Relaxed surfaces of RbGa3Te4 (Pbam)

Miller indices refer to the conventional cell with roughly a = 24.9 Å, b = 10.3 Å, c = 4.2 Å. A slab's termination, or an adsorbate's site, needn't be the most stable one. Unless it was free, the lattice is the bulk crystal's, which may come from another functional.

A (201) slab (36 Ga, 12 Rb and 48 Te atoms), relaxed in r2SCAN+rVV10 with the first 32 atoms held:
96
Lattice="10.2238 0 0 0 26.2138 0 0 0 27.2225" pbc="T T F"
Te 1.226 6.639 11.89
Te 3.886 19.746 11.89
Te 6.328 0.84 12.142
Te 9.008 13.947 12.142
Te 9.813 3.134 12.909
Ga 7.202 3.181 12.924
Ga 4.875 9.653 12.897
Te 5.523 16.241 12.909
Ga 8.134 16.288 12.924
Ga 0.237 22.759 12.897
Rb 3.343 3.627 13.073
Te 7.401 10.178 13.073
Rb 1.769 16.734 13.073
Te 7.934 23.285 13.073
Ga 2.832 10.955 13.332
Ga 2.279 24.062 13.332
Ga 7.391 12.626 13.891
Ga 7.944 25.733 13.891
Te 2.29 0.295 14.15
Rb 8.455 6.847 14.149
Te 2.822 13.402 14.15
Rb 6.881 19.954 14.149
Ga 9.987 0.821 14.326
Ga 2.09 7.293 14.298
Te 4.701 7.34 14.314
Ga 5.349 13.928 14.326
Te 0.411 20.447 14.314
Ga 3.022 20.4 14.298
Te 1.216 9.633 15.08
Te 3.896 22.74 15.08
Te 6.338 3.834 15.333
Te 8.998 16.941 15.333
Te 1.397 8.174 7.873
Te 3.714 21.28 7.873
Te 6.049 2.175 8.204
Te 9.286 15.282 8.204
Rb 3.302 5.176 8.745
Rb 1.81 18.283 8.745
Te 9.748 4.697 8.832
Te 5.588 17.804 8.832
Te 7.205 11.738 8.896
Te 8.13 24.845 8.896
Ga 7.367 4.016 9.301
Ga 7.969 17.123 9.301
Rb 8.531 8.165 9.725
Rb 6.805 21.272 9.725
Te 2.116 1.806 9.805
Te 2.996 14.913 9.805
Ga 7.796 1.03 9.871
Ga 7.54 14.137 9.871
Ga 2.04 8.607 10.23
Ga 3.072 21.713 10.23
Ga 9.827 2.43 10.272
Ga 5.151 11.365 10.277
Ga 5.509 15.537 10.272
Ga 10.185 24.472 10.277
Te 4.726 8.756 10.384
Te 0.386 21.863 10.384
Ga 3.219 12.726 11.051
Ga 1.892 25.833 11.051
Te 1.201 11.002 11.222
Te 3.911 24.108 11.222
Te 6.332 5.177 11.386
Te 9.004 18.284 11.386
Te 1.22 5.297 15.836
Te 3.892 18.404 15.836
Te 9.023 12.579 16.001
Te 6.313 25.686 16.001
Ga 7.004 10.855 16.172
Ga 8.331 23.962 16.172
Te 9.838 1.718 16.838
Te 5.498 14.825 16.838
Ga 5.073 12.216 16.946
Ga 0.039 25.323 16.946
Ga 7.151 1.867 16.992
Ga 4.715 8.044 16.95
Ga 8.184 14.974 16.992
Ga 0.397 21.151 16.95
Te 7.228 8.668 17.417
Ga 2.684 9.444 17.351
Te 8.108 21.775 17.417
Ga 2.428 22.551 17.351
Rb 3.419 2.308 17.497
Rb 1.693 15.415 17.497
Ga 2.255 6.458 17.922
Ga 2.857 19.565 17.922
Te 3.018 11.842 18.327
Te 2.094 24.949 18.327
Te 4.636 5.777 18.39
Te 0.476 18.884 18.39
Rb 8.414 5.298 18.477
Rb 6.922 18.405 18.477
Te 0.938 8.298 19.018
Te 4.174 21.405 19.018
Te 6.509 2.3 19.35
Te 8.826 15.407 19.35

A (411) slab (48 Ga, 16 Rb and 64 Te atoms), relaxed in r2SCAN+rVV10 with the first 52 atoms held:
128
Lattice="11.0355 0 0 -4.7807 29.2424 0 0 0 28.6404" pbc="T T F"
Te 7.391 13.813 11.853
Te 0.356 15.355 12.084
Ga 4.471 8.041 12.159
Te -2.872 18.102 12.242
Te 0.3 7.18 12.269
Rb -0.796 25.203 12.357
Te 3.64 17.787 12.522
Rb 5.503 29.102 12.508
Te 1.006 3.061 12.693
Te 6.812 7.069 12.676
Te 1.091 11.466 12.663
Te 1.947 27.907 12.705
Te -0.602 21.585 12.846
Rb 8.57 10.27 12.861
Rb 3.834 14.169 13.012
Te 7.519 2.95 13.099
Te 5.91 21.271 13.127
Ga 3.347 2.089 13.21
Te 2.682 24.017 13.285
Te 6.683 25.56 13.515
Ga 1.11 9.105 13.848
Ga 3.631 19.984 13.878
Ga 1.739 21.556 13.947
Te -2.054 28.801 13.983
Ga 1.016 5.253 14.055
Ga 5.1 23.542 14.146
Ga 7.409 13.804 14.494
Ga 5.239 2.851 14.586
Te 3.528 8.546 14.657
Ga -0.265 15.791 14.694
Ga -2.157 17.363 14.763
Ga 0.364 28.241 14.792
Te 5.827 11.787 15.126
Ga 2.908 6.015 15.431
Te -1.207 13.329 15.356
Te 9.772 5.154 15.541
Te 6.6 16.076 15.514
Rb -2.36 23.177 15.629
Te 2.076 15.761 15.794
Rb 3.94 27.076 15.78
Te 5.249 5.043 15.948
Te -0.473 9.44 15.936
Te 10.478 1.035 15.965
Te 0.383 25.881 15.977
Rb 7.007 8.244 16.133
Te -2.166 19.559 16.118
Rb 2.271 12.143 16.284
Te 5.955 0.924 16.371
Te 4.346 19.245 16.399
Ga 1.784 0.063 16.482
Te 1.118 21.991 16.557
Te 5.119 23.534 16.787
Te 5.17 12.742 7.923
Te -2.043 15.914 8.586
Ga -0.572 17.987 8.688
Ga 6.984 3.405 8.781
Te 1.953 17.599 8.822
Te 1.971 9.26 8.945
Te 8.323 9.635 8.973
Te 5.068 20.219 9.024
Te 2.82 5.301 9.055
Rb 0.744 27.55 9.054
Rb 0.557 2.395 9.196
Rb -0.517 12.387 9.249
Te -1.449 20.336 9.205
Te 8.097 0.996 9.315
Te 1.288 23.791 9.313
Ga 6.24 10.91 9.381
Ga 6.583 7.289 9.536
Te 3.029 13.488 9.496
Rb 5.496 16.456 9.539
Te 8.765 5.219 9.581
Ga 2.702 20.017 9.836
Ga 4.873 4.058 9.953
Te -3.338 23.392 9.986
Te 4.348 26.265 9.973
Te -2.721 27.73 10.237
Ga 0.757 21.545 10.31
Ga 2.649 11.046 10.605
Ga 5.431 22.313 10.602
Te 4.2 1.562 10.721
Ga 2.596 7.348 10.68
Ga 3.566 23.92 10.665
Ga 6.799 25.764 10.729
Ga -2.099 15.782 11.246
Ga 6.775 4.814 11.381
Ga 6.659 1.029 11.509
Ga 1.267 17.744 11.499
Te 5.037 10.664 11.648
Ga -0.657 19.263 11.627
Ga 2.131 18.083 17.013
Te -3.563 26.683 16.992
Ga -0.405 7.075 17.132
Ga 0.207 19.603 17.141
Ga -0.52 3.29 17.259
Ga 3.573 21.564 17.394
Te 2.055 6.542 17.92
Ga 5.711 11.582 17.911
Ga 3.659 0.756 17.96
Ga -2.092 13.427 17.975
Ga 7.079 15.033 18.038
Ga -1.175 26.3 18.036
Ga 0.717 15.801 18.33
Te 4.195 9.616 18.403
Ga 1.382 4.046 18.687
Te 8.162 11.082 18.667
Te 4.812 13.955 18.654
Ga -1.228 17.33 18.805
Ga 10.707 0.815 19.104
Te 8.526 2.885 19.06
Rb 7.013 20.89 19.101
Te -1.555 23.859 19.144
Te 9.193 7.108 19.326
Te 0.186 13.555 19.328
Ga 6.269 26.436 19.259
Rb 5.698 5.709 19.444
Te 2.924 17.011 19.435
Rb 1.991 24.96 19.391
Te 3.435 2.803 19.586
Rb 0.73 9.797 19.587
Te 7.442 17.128 19.617
Te 4.187 27.711 19.668
Te -0.497 28.086 19.696
Te -0.479 19.747 19.818
Ga -0.729 4.699 19.86
Ga 2.046 19.359 19.952
Te 3.517 21.433 20.055
Te -3.696 24.604 20.717

A (521) slab (48 Ga, 16 Rb and 64 Te atoms), relaxed in r2SCAN+rVV10 with the first 68 atoms held:
128
Lattice="13.1739 0 0 -0.075 29.6305 0 0 0 30.3709" pbc="T T F"
Rb 7.847 26.769 12.44
Ga 11.514 1.705 12.501
Ga 12.248 5.494 12.478
Te 7.463 12.905 12.649
Te 4.213 27.685 12.704
Te 7.355 23.165 12.817
Ga 2.233 25.944 12.847
Ga 10.295 8.988 12.852
Ga 8.044 3.289 13.356
Ga 2.857 15.963 13.36
Te 10.909 18.742 13.391
Te 0.876 14.222 13.503
Te 10.8 29.002 13.558
Ga 6.09 6.783 13.729
Ga 6.824 10.572 13.707
Rb 10.416 15.138 13.767
Te 6.869 0.889 13.851
Te 12.256 7.656 13.887
Ga 4.743 19.242 14.123
Te 10.761 25.044 14.144
Te 2.179 18.334 14.24
Te 12.193 3.476 14.306
Rb 1.26 29.617 14.287
Ga 6.328 17.39 14.457
Ga 9.316 22.763 14.455
Te 3.526 7.047 14.607
Rb 1.21 10.536 14.626
Te 0.291 21.82 14.672
Te 4.883 15.109 14.769
Ga 10.901 20.911 14.789
Te 3.463 2.867 15.025
Te 8.85 9.634 15.061
Rb 5.227 25.015 15.145
Ga 9.628 3.74 15.183
Ga 8.82 29.582 15.206
Te 4.844 11.152 15.354
Te 1.593 25.931 15.409
Te 4.735 21.411 15.522
Ga 7.675 7.234 15.557
Ga 12.787 24.19 15.552
Ga 5.424 1.535 16.061
Ga 0.237 14.209 16.065
Te 8.289 16.988 16.096
Te 11.431 12.468 16.208
Te 8.18 27.248 16.263
Ga 3.471 5.029 16.434
Ga 4.204 8.818 16.412
Rb 7.797 13.385 16.472
Te 9.636 5.902 16.592
Te 4.174 28.765 16.556
Ga 2.123 17.489 16.828
Te 8.141 23.291 16.849
Te 12.733 16.58 16.945
Te 9.573 1.722 17.011
Rb 11.814 27.863 16.992
Ga 3.708 15.636 17.162
Ga 6.696 21.01 17.161
Te 0.906 5.293 17.312
Rb 11.764 8.783 17.331
Te 10.845 20.066 17.377
Te 2.263 13.355 17.474
Ga 8.281 19.157 17.494
Te 0.843 1.113 17.73
Te 6.23 7.88 17.766
Ga 7.009 1.986 17.888
Rb 2.608 23.261 17.85
Ga 6.2 27.828 17.911
Te 2.224 9.398 18.059
Te 5.978 17.84 8.136
Ga 7.803 19.478 8.703
Rb 7.068 14.139 9.077
Te 7.306 21.939 9.147
Te 8.674 10.663 9.273
Te 8.864 6.459 9.472
Te 10.051 18.637 9.532
Rb 11.304 28.893 9.604
Te 10.27 24.913 9.967
Te 10.331 14.701 10.15
Te 0.308 20.783 10.47
Ga 5.33 17.674 10.69
Te 3.47 15.886 10.782
Ga 9.36 22.682 10.792
Ga 10.363 5.105 10.913
Ga 8.779 8.666 10.945
Rb -0.029 16.904 10.903
Te 0.369 1.741 10.954
Ga 9.691 12.358 10.998
Ga 10.998 20.749 10.959
Te 9.448 2.617 11.127
Rb 3.976 1.452 11.353
Te 0.286 26.909 11.458
Te 4.554 20.036 11.596
Ga 7.056 20.797 11.642
Ga 12.171 24.7 11.789
Te 6.158 8.743 11.927
Ga 8.711 18.953 11.933
Rb 3.9 12.399 11.98
Te 7.379 16.702 12.088
Ga 0.557 22.811 12.114
Te 3.041 23.559 12.158
Te 6.059 4.594 12.339
Te 11.599 11.184 12.285
Ga 2.443 3.026 18.015
Te 12.138 24.202 18.15
Ga 5.083 5.617 18.193
Ga 10.25 22.447 18.233
Ga 6.331 17.374 18.387
Ga 4.611 19.202 18.444
Te 2.134 19.463 18.551
Ga 2.177 6.948 18.763
Ga 2.682 29.19 18.763
Te 5.51 25.464 18.9
Te 5.475 15.117 19.068
Rb 4.81 11.551 19.176
Te 1.428 26.887 19.365
Te 6.61 3.984 19.518
Te 6.884 0.016 19.723
Te 5.542 21.42 19.662
Rb 8.96 25.855 19.855
Ga 3.944 3.436 20.009
Te 8.361 18.156 20.032
Ga 7.882 20.66 20.347
Ga 3.723 26.612 20.401
Te 3.712 6.104 20.584
Ga 4.256 0.053 20.69
Te 9.703 22.303 20.846
Te 3.677 2.114 22.138
Te 4.498 27.744 22.483

A (611) slab (48 Ga, 16 Rb and 64 Te atoms), relaxed in r2SCAN+rVV10 with the first 55 atoms held:
128
Lattice="11.0355 0 0 -1.6532 33.9315 0 0 0 29.7361" pbc="T T F"
Rb 3.879 3.764 12.325
Te 6.701 8.903 12.544
Ga 5.707 32.542 12.529
Te -0.446 19.79 12.572
Ga -1.105 30.083 12.587
Ga 5.752 12.975 12.74
Ga 9.647 17.247 12.747
Te 9.855 23.719 12.754
Rb 2.376 24.93 12.791
Ga 7.454 2.431 13.069
Te 3.555 21.259 13.096
Rb 10.179 7.561 13.225
Te 3.472 11.568 13.228
Ga 1.973 19.158 13.326
Te 9.984 11.205 13.443
Te 4.134 28.035 13.59
Te 9.873 1.725 13.756
Ga 6.475 26.981 13.91
Te -0.39 27.847 13.967
Te 3.428 32.159 13.969
Ga 7.599 33.025 14.026
Te 5.854 24.349 14.18
Te -1.096 31.971 14.346
Te 5.742 14.869 14.493
Ga 2.718 6.917 14.61
Te 1.219 14.506 14.708
Rb 5.548 18.514 14.711
Te 1.136 4.815 14.84
Ga 8.273 23.644 14.867
Rb 2.315 1.145 15.145
Te 5.872 2.356 15.182
Ga 6.08 8.827 15.189
Ga 9.975 13.099 15.196
Ga 4.143 29.923 15.349
Te 5.137 6.284 15.364
Te 9.026 17.171 15.392
Ga 8.367 27.464 15.407
Ga 4.188 10.356 15.56
Ga 8.083 14.628 15.567
Te 8.291 21.099 15.574
Rb 0.812 22.311 15.611
Te 1.992 18.64 15.916
Ga 4.237 33.743 15.889
Rb 8.615 4.942 16.045
Te 1.909 8.949 16.048
Ga 0.409 16.539 16.146
Te 8.421 8.586 16.263
Te 2.57 25.416 16.41
Te 6.656 33.038 16.576
Ga 4.911 24.362 16.729
Te 9.082 25.228 16.787
Te 1.864 29.54 16.789
Ga 6.035 30.406 16.846
Te 4.29 21.73 17
Te 8.376 29.352 17.166
Te 7.762 33.786 7.747
Te 8.049 3.724 8.408
Te 8.892 29.663 8.473
Te 4.227 10.081 9.24
Rb 5.836 6.585 9.385
Ga 8.38 32.149 9.536
Ga 8.922 1.614 9.63
Te 9.155 7.806 9.683
Te 8.238 11.602 9.727
Ga 5.725 12.072 9.657
Ga -0.094 28.929 9.767
Te 0.394 26.449 9.938
Rb 3.846 28.163 9.976
Ga 9.175 5.294 10.175
Rb 0.702 10.307 10.241
Te 0.396 14.127 10.395
Te 4.836 14.312 10.538
Te 6.051 30.932 10.519
Te 0.517 4.526 10.89
Ga 9.03 13.809 11.016
Te 6.684 0.787 11.138
Ga 8.067 29.367 11.108
Te 2.085 0.862 11.173
Ga 10.749 2.09 11.192
Te 1.165 30.665 11.156
Ga -0.837 32.644 11.215
Te 7.355 26.859 11.332
Te 7.45 17.676 11.385
Ga 7.103 15.234 11.765
Ga 4.242 9.479 11.851
Te 2.683 7.433 11.979
Te 2.889 17.095 12.006
Rb 7.077 21.308 12.033
Ga -1.221 26.194 12.091
Te 7.499 4.95 12.399
Ga 7.594 11.354 12.43
Ga 0.635 15.864 12.376
Ga 3.544 27.534 17.255
Ga 1.05 4.106 17.484
Te -0.141 12.05 17.49
Te 4.333 12.01 17.567
Te 10.537 2.056 17.677
Rb 4.01 16.101 17.673
Ga 6.629 20.93 17.73
Ga 4.273 5.889 17.935
Ga 8.712 10.67 17.875
Te 2.633 33.692 18.039
Te 3.48 3.428 18.212
Te 7.528 14.76 18.218
Ga 2.388 7.414 18.332
Ga 6.846 12.237 18.337
Ga 6.821 24.649 18.284
Ga 3.09 31.218 18.322
Rb -1.065 32.641 18.279
Te 6.579 18.449 18.361
Rb 9.964 19.503 18.526
Ga 6.984 8.299 18.728
Rb 7.084 2.264 18.844
Te 0.134 6.209 18.757
Te 0.545 16.057 18.77
Ga 5.411 27.943 18.758
Ga 9.958 14.073 18.971
Te 6.538 5.867 19.295
Ga 5.043 9.818 19.302
Te 7.614 22.537 19.541
Te 5.224 30.476 19.522
Te 9.286 9.113 20.049
Te 6.712 26.449 20.217
Te 2.875 8.998 20.376
Rb 2.166 12.506 20.494
Te 5.958 11.818 20.947
Ga 8.462 11.322 21.024
Te 9.855 13.379 21.525
